Relaxed structures from a DFT study of Zn on Ru's site at the basal ⟨a⟩ edge dislocation in Ru (P63/mmc)

They can include metastable forms and reference structures, such as a clean host or a free molecule. Learned potentials proposed many of the starting structures, and made any amorphous part.

The defect in the dipole's cell (Ru743Zn), relaxed in PBEsol with the first 504 atoms held:
744
Lattice="41.8698 0 0 0.0729 25.5336 2.3305 0 0 9.3219" pbc="T T T"
Ru 9.901 5.577 0.554
Ru 4.471 1.298 0.74
Ru 15.733 1.311 0.733
Ru 7.262 1.406 0.698
Ru 10.095 1.443 0.69
Ru 12.938 1.419 0.696
Ru 4.173 5.471 0.749
Ru 16.022 5.474 0.738
Ru 7.103 5.578 0.681
Ru 13.245 5.621 0.669
Ru 37.989 0.869 0.803
Ru 40.768 1.008 0.784
Ru 1.676 1.15 0.764
Ru 18.534 1.159 0.763
Ru 32.416 4.92 0.789
Ru 26.981 4.971 0.786
Ru 35.134 4.976 0.785
Ru 24.264 5.072 0.781
Ru 37.849 5.077 0.781
Ru 21.541 5.201 0.775
Ru 40.57 5.202 0.775
Ru 1.43 5.335 0.768
Ru 18.815 5.339 0.767
Ru 8.628 3.496 1.405
Ru 11.547 3.532 1.365
Ru 0.19 3.17 1.537
Ru 20.036 3.173 1.536
Ru 2.963 3.311 1.514
Ru 17.249 3.324 1.504
Ru 5.788 3.47 1.456
Ru 14.428 3.473 1.461
Ru 31.063 7.032 1.546
Ru 25.691 7.139 1.548
Ru 28.376 7.061 1.546
Ru 33.751 7.065 1.547
Ru 36.436 7.144 1.549
Ru 36.339 11.405 1.531
Ru 38.963 11.541 1.546
Ru 36.548 2.911 1.566
Ru 22.799 3.031 1.552
Ru 39.3 3.033 1.553
Ru 23.013 7.254 1.551
Ru 39.115 7.257 1.551
Ru 20.35 7.39 1.56
Ru 41.782 7.389 1.557
Ru 2.553 7.53 1.575
Ru 17.712 7.539 1.58
Ru 5.15 7.698 1.622
Ru 15.136 7.723 1.636
Ru 20.576 11.691 1.563
Ru 41.578 11.687 1.561
Ru 2.316 11.837 1.58
Ru 17.971 11.848 1.583
Ru 4.92 11.984 1.602
Ru 15.368 11.998 1.605
Ru 7.533 12.089 1.621
Ru 10.146 12.115 1.636
Ru 12.755 12.094 1.623
Ru 41.43 16 1.55
Ru 2.19 16.139 1.56
Ru 18.112 16.15 1.561
Ru 4.835 16.262 1.568
Ru 7.493 16.35 1.574
Ru 15.468 16.273 1.569
Ru 10.153 16.38 1.577
Ru 12.812 16.356 1.575
Ru 7.663 7.888 1.708
Ru 12.62 7.874 1.74
Ru 10.159 7.818 1.769
Ru 11.422 5.6 2.842
Ru 8.68 5.588 2.918
Ru 8.665 1.425 3.028
Ru 11.523 1.447 3.008
Ru 14.332 1.374 3.049
Ru 5.598 5.536 3.048
Ru 39.378 0.937 3.123
Ru 0.287 1.079 3.105
Ru 19.927 1.083 3.104
Ru 3.072 1.224 3.084
Ru 17.135 1.235 3.081
Ru 5.876 1.366 3.051
Ru 28.34 4.937 3.118
Ru 31.057 4.91 3.119
Ru 33.775 4.941 3.117
Ru 25.622 5.018 3.114
Ru 36.492 5.023 3.114
Ru 22.904 5.135 3.109
Ru 39.209 5.138 3.109
Ru 0.062 5.268 3.103
Ru 20.179 5.269 3.102
Ru 2.804 5.402 3.094
Ru 17.424 5.408 3.087
Ru 14.637 5.551 3.055
Ru 28.409 9.181 3.082
Ru 31.069 9.156 3.08
Ru 33.728 9.185 3.083
Ru 25.753 9.265 3.088
Ru 36.386 9.271 3.089
Ru 23.11 9.389 3.096
Ru 39.031 9.393 3.096
Ru 20.483 9.535 3.108
Ru 41.662 9.532 3.106
Ru 2.405 9.682 3.123
Ru 17.877 9.694 3.126
Ru 38.906 13.695 3.076
Ru 20.646 13.848 3.094
Ru 41.514 13.845 3.095
Ru 2.259 13.991 3.11
Ru 18.035 14.002 3.112
Ru 4.883 14.128 3.126
Ru 15.413 14.139 3.127
Ru 7.516 14.218 3.138
Ru 12.781 14.225 3.141
Ru 10.149 14.255 3.145
Ru 41.309 18.143 3.099
Ru 2.106 18.274 3.105
Ru 18.208 18.285 3.106
Ru 4.784 18.389 3.108
Ru 15.529 18.399 3.109
Ru 7.47 18.469 3.11
Ru 10.157 18.503 3.111
Ru 12.845 18.476 3.11
Ru 41.029 22.362 3.119
Ru 1.918 22.499 3.104
Ru 18.419 22.509 3.104
Ru 4.67 22.621 3.091
Ru 15.664 22.633 3.09
Ru 7.418 22.709 3.08
Ru 10.166 22.745 3.076
Ru 12.916 22.717 3.08
Ru 4.992 9.849 3.151
Ru 15.295 9.866 3.158
Ru 7.577 9.971 3.202
Ru 10.145 9.992 3.228
Ru 12.716 9.982 3.209
Ru 10.095 3.496 3.707
Ru 12.965 3.523 3.729
Ru 4.374 3.387 3.818
Ru 15.847 3.402 3.819
Ru 7.219 3.535 3.766
Ru 6.004 24.78 3.836
Ru 14.339 24.794 3.835
Ru 8.776 24.852 3.818
Ru 11.563 24.857 3.816
Ru 37.924 2.969 3.89
Ru 21.42 3.101 3.875
Ru 40.679 3.101 3.876
Ru 1.574 3.241 3.858
Ru 18.645 3.248 3.851
Ru 29.719 7.038 3.877
Ru 32.407 7.041 3.877
Ru 27.032 7.095 3.877
Ru 35.094 7.098 3.878
Ru 24.351 7.192 3.88
Ru 37.776 7.198 3.88
Ru 21.679 7.32 3.885
Ru 40.451 7.322 3.884
Ru 1.236 7.458 3.894
Ru 19.028 7.463 3.896
Ru 3.858 7.61 3.922
Ru 16.419 7.627 3.931
Ru 37.652 11.47 3.869
Ru 21.881 11.614 3.884
Ru 40.271 11.614 3.884
Ru 1.012 11.762 3.901
Ru 19.273 11.769 3.903
Ru 3.618 11.914 3.922
Ru 16.671 11.926 3.925
Ru 6.225 12.043 3.942
Ru 14.065 12.057 3.946
Ru 40.121 15.926 3.873
Ru 0.873 16.07 3.886
Ru 19.427 16.079 3.886
Ru 3.511 16.205 3.895
Ru 16.792 16.215 3.895
Ru 6.163 16.311 3.901
Ru 14.141 16.321 3.902
Ru 8.823 16.374 3.906
Ru 11.482 16.376 3.906
Ru 0.649 20.329 3.881
Ru 3.369 20.455 3.876
Ru 16.955 20.466 3.876
Ru 6.086 20.557 3.871
Ru 8.803 20.618 3.868
Ru 11.521 20.618 3.868
Ru 14.239 20.567 3.871
Ru 39.541 24.381 3.892
Ru 0.451 24.524 3.873
Ru 19.899 24.53 3.872
Ru 3.228 24.663 3.855
Ru 17.116 24.674 3.852
Ru 6.408 7.809 3.983
Ru 13.884 7.835 4.021
Ru 8.841 12.116 3.961
Ru 11.449 12.112 3.962
Ru 8.9 7.882 4.086
Ru 11.399 7.853 4.086
Ru 10.269 5.571 5.209
Ru 13.051 5.58 5.301
Ru 40.768 1.008 5.445
Ru 1.677 1.151 5.426
Ru 18.533 1.158 5.423
Ru 4.471 1.296 5.399
Ru 15.732 1.314 5.398
Ru 7.263 1.408 5.362
Ru 10.099 1.441 5.35
Ru 12.938 1.415 5.354
Ru 32.417 4.917 5.449
Ru 26.981 4.971 5.446
Ru 35.133 4.976 5.447
Ru 24.264 5.072 5.442
Ru 37.85 5.078 5.442
Ru 21.542 5.2 5.436
Ru 40.57 5.203 5.437
Ru 1.424 5.335 5.429
Ru 18.805 5.34 5.428
Ru 4.2 5.466 5.408
Ru 16.055 5.485 5.403
Ru 6.974 5.611 5.356
Ru 27.08 9.217 5.416
Ru 29.738 9.161 5.411
Ru 32.398 9.161 5.412
Ru 35.058 9.222 5.416
Ru 24.429 9.324 5.422
Ru 37.711 9.328 5.423
Ru 21.794 9.461 5.431
Ru 40.349 9.462 5.431
Ru 1.101 9.605 5.444
Ru 19.177 9.613 5.447
Ru 40.21 13.77 5.416
Ru 0.951 13.918 5.433
Ru 19.341 13.926 5.434
Ru 3.57 14.062 5.449
Ru 0.77 18.21 5.434
Ru 3.444 18.335 5.437
Ru 16.87 18.346 5.438
Ru 6.126 18.435 5.439
Ru 14.188 18.442 5.44
Ru 8.813 18.493 5.441
Ru 11.502 18.498 5.441
Ru 0.54 22.431 5.442
Ru 3.295 22.563 5.428
Ru 17.041 22.574 5.428
Ru 6.044 22.671 5.416
Ru 8.793 22.734 5.408
Ru 11.54 22.739 5.406
Ru 14.29 22.681 5.415
Ru 37.99 0.869 5.463
Ru 3.703 9.761 5.466
Ru 16.585 9.782 5.469
Ru 6.28 9.925 5.505
Ru 14.003 9.938 5.516
Ru 16.725 14.076 5.45
Ru 6.198 14.183 5.463
Ru 8.833 14.246 5.474
Ru 14.098 14.19 5.466
Ru 11.465 14.251 5.474
Ru 8.864 9.995 5.552
Ru 11.425 9.997 5.553
Ru 8.654 3.524 6.037
Ru 5.778 3.46 6.131
Ru 11.563 3.492 6.06
Ru 14.411 3.491 6.104
Ru 10.173 24.868 6.145
Ru 36.549 2.911 6.227
Ru 22.8 3.03 6.213
Ru 39.301 3.033 6.214
Ru 0.189 3.17 6.199
Ru 20.034 3.174 6.195
Ru 2.968 3.313 6.171
Ru 17.253 3.323 6.17
Ru 31.063 7.032 6.207
Ru 25.691 7.139 6.209
Ru 28.375 7.061 6.207
Ru 33.75 7.065 6.208
Ru 36.436 7.144 6.209
Ru 23.013 7.254 6.212
Ru 39.115 7.258 6.212
Ru 20.35 7.39 6.219
Ru 41.782 7.389 6.219
Ru 2.556 7.528 6.234
Ru 17.717 7.541 6.242
Ru 36.338 11.404 6.192
Ru 38.963 11.541 6.207
Ru 20.576 11.691 6.224
Ru 41.578 11.687 6.222
Ru 2.316 11.837 6.241
Ru 17.971 11.849 6.244
Ru 41.43 15.999 6.211
Ru 2.19 16.139 6.221
Ru 18.112 16.15 6.222
Ru 4.835 16.262 6.229
Ru 7.493 16.349 6.235
Ru 15.468 16.273 6.23
Ru 10.152 16.38 6.238
Ru 12.812 16.356 6.235
Ru 41.158 20.264 6.215
Ru 2.01 20.394 6.209
Ru 18.316 20.404 6.209
Ru 4.727 20.509 6.204
Ru 15.597 20.52 6.204
Ru 7.445 20.594 6.2
Ru 10.162 20.626 6.198
Ru 12.879 20.6 6.2
Ru 40.931 24.453 6.213
Ru 1.84 24.595 6.194
Ru 18.507 24.604 6.193
Ru 4.617 24.726 6.174
Ru 15.727 24.736 6.174
Ru 7.388 24.823 6.159
Ru 12.949 24.831 6.153
Ru 5.148 7.696 6.282
Ru 15.139 7.734 6.302
Ru 4.92 11.984 6.263
Ru 15.369 11.998 6.266
Ru 7.533 12.088 6.28
Ru 10.145 12.115 6.297
Ru 12.755 12.094 6.286
Ru 10.139 7.82 6.431
Ru 7.669 7.877 6.381
Ru 12.633 7.89 6.387
Ru 8.727 5.606 7.514
Ru 11.46 5.591 7.553
Ru 3.073 1.223 7.745
Ru 17.135 1.237 7.741
Ru 5.872 1.363 7.715
Ru 8.673 1.441 7.674
Ru 11.529 1.432 7.689
Ru 14.325 1.382 7.705
Ru 5.578 5.539 7.727
Ru 14.614 5.551 7.693
Ru 28.409 9.181 7.743
Ru 31.068 9.156 7.74
Ru 33.728 9.184 7.744
Ru 25.753 9.266 7.749
Ru 38.906 13.695 7.737
Ru 7.418 22.709 7.742
Ru 10.167 22.744 7.737
Ru 12.915 22.716 7.74
Ru 39.378 0.937 7.785
Ru 0.286 1.079 7.766
Ru 19.926 1.083 7.765
Ru 28.34 4.937 7.779
Ru 31.057 4.91 7.78
Ru 33.775 4.941 7.779
Ru 25.622 5.018 7.775
Ru 36.492 5.023 7.775
Ru 22.904 5.135 7.77
Ru 39.209 5.138 7.77
Ru 0.06 5.268 7.764
Ru 20.178 5.269 7.763
Ru 2.807 5.401 7.752
Ru 17.427 5.41 7.752
Ru 36.386 9.271 7.75
Ru 23.109 9.389 7.757
Ru 39.031 9.393 7.757
Ru 20.483 9.535 7.768
Ru 41.662 9.532 7.768
Ru 2.405 9.682 7.783
Ru 17.878 9.694 7.788
Ru 4.992 9.846 7.812
Ru 15.296 9.871 7.82
Ru 20.646 13.849 7.755
Ru 41.515 13.844 7.756
Ru 2.259 13.991 7.771
Ru 18.035 14.002 7.772
Ru 4.883 14.127 7.786
Ru 15.413 14.14 7.789
Ru 7.516 14.219 7.8
Ru 12.781 14.225 7.801
Ru 10.149 14.255 7.806
Ru 41.309 18.143 7.761
Ru 2.105 18.275 7.767
Ru 18.207 18.285 7.767
Ru 4.785 18.389 7.769
Ru 15.53 18.399 7.77
Ru 7.469 18.47 7.771
Ru 10.158 18.503 7.772
Ru 12.845 18.476 7.771
Ru 41.028 22.362 7.781
Ru 1.919 22.499 7.765
Ru 18.419 22.508 7.765
Ru 4.671 22.622 7.751
Ru 15.664 22.633 7.752
Ru 7.572 9.978 7.861
Ru 10.147 9.992 7.889
Ru 12.711 9.979 7.872
Ru 7.233 3.523 8.403
Ru 10.09 3.501 8.373
Ru 12.978 3.547 8.415
Ru 21.419 3.101 8.536
Ru 40.678 3.101 8.538
Ru 1.576 3.241 8.517
Ru 18.647 3.249 8.515
Ru 4.365 3.387 8.488
Ru 15.836 3.402 8.469
Ru 29.719 7.039 8.538
Ru 32.407 7.04 8.538
Ru 27.032 7.094 8.539
Ru 35.094 7.1 8.539
Ru 24.351 7.193 8.541
Ru 37.776 7.197 8.541
Ru 21.679 7.32 8.545
Ru 40.451 7.322 8.545
Ru 37.652 11.469 8.53
Ru 21.881 11.613 8.545
Ru 40.271 11.614 8.545
Ru 40.12 15.926 8.534
Ru 0.873 16.071 8.547
Ru 19.428 16.078 8.547
Ru 0.649 20.33 8.542
Ru 3.37 20.455 8.537
Ru 16.956 20.466 8.537
Ru 6.086 20.557 8.532
Ru 8.803 20.615 8.529
Ru 11.521 20.622 8.529
Ru 14.238 20.566 8.532
Ru 0.45 24.524 8.534
Ru 19.899 24.531 8.533
Ru 3.229 24.663 8.515
Ru 17.116 24.675 8.513
Ru 6.003 24.781 8.498
Ru 8.778 24.85 8.479
Ru 14.338 24.793 8.495
Ru 11.565 24.858 8.479
Ru 37.923 2.969 8.551
Ru 1.237 7.458 8.554
Ru 19.03 7.463 8.559
Ru 3.858 7.607 8.583
Ru 16.42 7.631 8.595
Ru 1.012 11.762 8.562
Ru 19.273 11.769 8.564
Ru 3.618 11.912 8.583
Ru 16.671 11.928 8.587
Ru 6.224 12.047 8.604
Ru 8.841 12.112 8.62
Ru 11.449 12.118 8.625
Ru 14.064 12.053 8.607
Ru 3.511 16.204 8.556
Ru 16.792 16.216 8.557
Ru 6.163 16.312 8.562
Ru 14.141 16.32 8.564
Ru 8.823 16.373 8.567
Ru 11.483 16.377 8.567
Ru 39.541 24.382 8.554
Ru 6.411 7.811 8.66
Ru 13.888 7.837 8.66
Ru 8.905 7.877 8.739
Ru 11.405 7.865 8.753
Ru 27.08 9.218 10.076
Ru 29.738 9.159 10.072
Ru 32.398 9.162 10.073
Ru 35.058 9.221 10.077
Ru 24.429 9.323 10.083
Ru 37.71 9.328 10.084
Ru 21.794 9.461 10.093
Ru 40.349 9.461 10.092
Ru 1.102 9.605 10.105
Ru 19.177 9.613 10.107
Ru 3.701 9.763 10.126
Ru 16.581 9.779 10.133
Ru 40.21 13.77 10.077
Ru 0.951 13.918 10.094
Ru 19.341 13.926 10.095
Ru 3.57 14.063 10.11
Ru 16.725 14.075 10.112
Ru 6.198 14.181 10.124
Ru 8.833 14.248 10.134
Ru 11.465 14.249 10.136
Ru 14.098 14.192 10.126
Ru 0.77 18.21 10.094
Ru 3.444 18.335 10.098
Ru 16.87 18.346 10.099
Ru 6.126 18.434 10.101
Ru 14.188 18.444 10.101
Ru 8.813 18.495 10.102
Ru 11.502 18.497 10.102
Ru 0.54 22.431 10.102
Ru 3.295 22.563 10.089
Ru 17.041 22.575 10.089
Ru 6.044 22.671 10.077
Ru 8.793 22.735 10.068
Ru 11.541 22.739 10.069
Ru 14.289 22.68 10.076
Ru 6.283 9.923 10.167
Ru 14.004 9.938 10.177
Ru 8.863 10.001 10.21
Ru 11.424 9.991 10.218
Ru 4.617 24.724 10.837
Ru 15.725 24.739 10.833
Ru 7.392 24.823 10.816
Ru 12.953 24.833 10.817
Ru 10.167 24.869 10.807
Ru 41.159 20.264 10.876
Ru 2.01 20.394 10.87
Ru 18.316 20.404 10.87
Ru 4.728 20.509 10.865
Ru 15.597 20.52 10.865
Ru 7.445 20.593 10.861
Ru 10.162 20.626 10.859
Ru 12.88 20.6 10.861
Ru 40.932 24.453 10.874
Ru 1.84 24.595 10.855
Ru 18.506 24.604 10.854
Ru 26.892 0.722 0.814
Ru 29.66 0.655 0.821
Ru 32.443 0.667 0.825
Ru 35.218 0.757 0.815
Ru 24.105 0.863 0.799
Ru 21.319 1.01 0.782
Ru 29.698 4.915 0.785
Ru 28.437 11.308 1.52
Ru 31.071 11.277 1.517
Ru 33.706 11.311 1.523
Ru 25.807 11.396 1.532
Ru 23.185 11.537 1.547
Ru 31.068 15.527 1.454
Ru 28.495 15.552 1.468
Ru 33.641 15.562 1.482
Ru 25.919 15.668 1.507
Ru 36.218 15.701 1.517
Ru 23.339 15.844 1.536
Ru 38.812 15.853 1.538
Ru 28.309 2.811 1.571
Ru 31.051 2.784 1.574
Ru 33.797 2.824 1.571
Ru 25.561 2.898 1.562
Ru 20.735 16.004 1.551
Ru 31.044 17.647 2.933
Ru 28.459 13.436 3.043
Ru 31.071 13.405 3.034
Ru 33.687 13.447 3.048
Ru 28.577 17.64 2.967
Ru 33.541 17.661 3.001
Ru 26.066 17.814 3.031
Ru 33.832 0.712 3.149
Ru 25.499 0.792 3.137
Ru 36.607 0.814 3.137
Ru 22.713 0.937 3.12
Ru 25.848 13.539 3.058
Ru 36.298 13.553 3.06
Ru 23.248 13.69 3.077
Ru 36.059 17.85 3.054
Ru 23.496 17.999 3.082
Ru 38.665 18.003 3.088
Ru 20.866 18.149 3.098
Ru 23.955 22.22 3.14
Ru 38.269 22.224 3.136
Ru 21.179 22.368 3.118
Ru 28.279 0.682 3.15
Ru 31.05 0.652 3.157
Ru 29.691 21.963 3.24
Ru 32.629 21.991 3.21
Ru 26.791 22.054 3.182
Ru 35.471 22.088 3.181
Ru 29.787 15.523 3.788
Ru 32.346 15.534 3.791
Ru 27.21 15.599 3.814
Ru 34.933 15.617 3.836
Ru 26.935 2.849 3.897
Ru 29.68 2.786 3.905
Ru 32.424 2.797 3.903
Ru 35.174 2.865 3.898
Ru 24.182 2.962 3.886
Ru 27.121 11.344 3.856
Ru 29.754 11.281 3.85
Ru 32.388 11.288 3.85
Ru 35.023 11.353 3.859
Ru 24.494 11.462 3.869
Ru 24.632 15.758 3.857
Ru 37.515 15.777 3.86
Ru 22.04 15.926 3.874
Ru 25.157 20.063 3.909
Ru 37.066 20.066 3.903
Ru 22.395 20.2 3.888
Ru 39.8 20.196 3.89
Ru 19.674 20.339 3.882
Ru 28.309 24.084 3.948
Ru 31.13 24.072 3.938
Ru 33.964 24.12 3.936
Ru 25.488 24.219 3.908
Ru 36.761 24.246 3.911
Ru 22.683 24.383 3.889
Ru 27.916 19.88 3.991
Ru 34.22 19.962 3.978
Ru 31.435 19.886 4.092
Ru 32.296 17.614 5.288
Ru 27.317 17.687 5.333
Ru 29.794 17.674 5.257
Ru 21.319 1.01 5.444
Ru 29.699 4.911 5.448
Ru 29.767 13.415 5.368
Ru 32.379 13.418 5.372
Ru 27.152 13.478 5.381
Ru 34.994 13.491 5.385
Ru 24.547 13.609 5.397
Ru 37.601 13.623 5.4
Ru 21.947 13.77 5.416
Ru 34.791 17.744 5.353
Ru 24.791 17.911 5.392
Ru 37.358 17.93 5.405
Ru 22.184 18.077 5.422
Ru 39.983 18.072 5.427
Ru 19.538 18.218 5.434
Ru 19.796 22.44 5.441
Ru 26.888 0.732 5.47
Ru 29.664 0.656 5.487
Ru 32.44 0.677 5.485
Ru 35.222 0.763 5.472
Ru 24.104 0.865 5.459
Ru 34.044 22.027 5.543
Ru 25.362 22.141 5.487
Ru 36.877 22.157 5.481
Ru 22.567 22.293 5.458
Ru 39.653 22.293 5.458
Ru 28.275 21.941 5.554
Ru 31.16 22.005 5.556
Ru 28.499 15.548 6.129
Ru 31.065 15.525 6.12
Ru 33.643 15.554 6.147
Ru 28.307 2.81 6.234
Ru 31.052 2.784 6.237
Ru 33.799 2.825 6.233
Ru 25.56 2.901 6.223
Ru 28.438 11.309 6.183
Ru 31.07 11.277 6.18
Ru 33.706 11.315 6.184
Ru 25.807 11.398 6.194
Ru 23.185 11.536 6.208
Ru 25.916 15.664 6.172
Ru 36.224 15.694 6.18
Ru 23.338 15.844 6.196
Ru 38.813 15.853 6.199
Ru 20.735 16.004 6.212
Ru 35.697 19.997 6.249
Ru 23.777 20.131 6.225
Ru 38.427 20.132 6.226
Ru 21.034 20.271 6.215
Ru 26.906 24.139 6.249
Ru 24.081 24.306 6.228
Ru 38.155 24.316 6.231
Ru 21.291 24.457 6.21
Ru 26.551 19.984 6.26
Ru 29.71 24.056 6.29
Ru 32.555 24.094 6.27
Ru 35.367 24.184 6.251
Ru 29.927 19.91 6.445
Ru 32.622 19.961 6.365
Ru 28.588 17.654 7.598
Ru 31.032 17.671 7.6
Ru 33.536 17.66 7.634
Ru 28.459 13.441 7.705
Ru 31.072 13.416 7.699
Ru 33.687 13.442 7.711
Ru 25.849 13.539 7.721
Ru 36.297 13.556 7.724
Ru 23.248 13.69 7.738
Ru 26.069 17.815 7.692
Ru 36.058 17.856 7.723
Ru 23.498 18 7.742
Ru 28.278 0.683 7.811
Ru 31.05 0.653 7.819
Ru 33.834 0.716 7.813
Ru 25.496 0.796 7.798
Ru 36.607 0.815 7.799
Ru 22.712 0.938 7.782
Ru 38.662 18.002 7.751
Ru 20.866 18.149 7.76
Ru 26.775 22.06 7.835
Ru 35.476 22.086 7.829
Ru 23.96 22.22 7.802
Ru 38.268 22.226 7.8
Ru 21.178 22.368 7.779
Ru 29.692 21.958 7.938
Ru 32.641 22.038 7.89
Ru 29.784 15.54 8.448
Ru 24.181 2.963 8.548
Ru 27.121 11.343 8.518
Ru 29.754 11.286 8.51
Ru 32.388 11.286 8.511
Ru 35.023 11.356 8.52
Ru 24.494 11.463 8.53
Ru 32.355 15.529 8.463
Ru 27.207 15.6 8.481
Ru 34.93 15.628 8.497
Ru 24.632 15.76 8.516
Ru 37.514 15.776 8.522
Ru 22.04 15.926 8.536
Ru 22.395 20.201 8.549
Ru 19.675 20.338 8.543
Ru 22.683 24.383 8.55
Ru 29.68 2.778 8.566
Ru 32.424 2.798 8.566
Ru 26.935 2.85 8.559
Ru 35.175 2.865 8.56
Ru 27.942 19.897 8.605
Ru 34.229 19.965 8.601
Ru 25.16 20.061 8.571
Ru 37.063 20.07 8.57
Ru 39.799 20.195 8.551
Ru 28.296 24.099 8.597
Ru 31.133 24.061 8.614
Ru 33.977 24.146 8.593
Ru 25.485 24.229 8.567
Ru 36.761 24.248 8.571
Ru 31.414 19.927 8.711
Ru 29.799 17.654 9.907
Ru 32.258 17.669 9.935
Ru 29.766 13.414 10.031
Ru 32.378 13.421 10.035
Ru 27.154 13.482 10.043
Ru 34.994 13.492 10.046
Ru 27.331 17.717 9.997
Ru 34.782 17.763 10.018
Ru 24.548 13.609 10.058
Ru 37.599 13.625 10.062
Ru 21.947 13.769 10.077
Ru 24.79 17.909 10.051
Ru 37.351 17.935 10.068
Ru 22.185 18.077 10.083
Ru 39.982 18.071 10.087
Ru 19.538 18.218 10.094
Ru 25.366 22.147 10.147
Ru 36.88 22.156 10.148
Ru 22.561 22.294 10.119
Ru 39.654 22.294 10.117
Ru 19.797 22.44 10.102
Ru 28.206 21.999 10.199
Ru 34.064 22.05 10.182
Ru 31.203 21.985 10.253
Ru 26.51 19.976 10.923
Ru 35.65 20.018 10.911
Ru 23.781 20.133 10.883
Ru 38.444 20.13 10.887
Ru 21.032 20.27 10.876
Ru 29.712 24.035 10.942
Ru 32.564 24.094 10.933
Ru 26.893 24.153 10.914
Ru 35.369 24.188 10.915
Ru 24.08 24.306 10.888
Ru 38.157 24.315 10.891
Ru 21.29 24.458 10.871
Ru 32.937 19.891 11.005
Zn 29.667 19.897 11.074
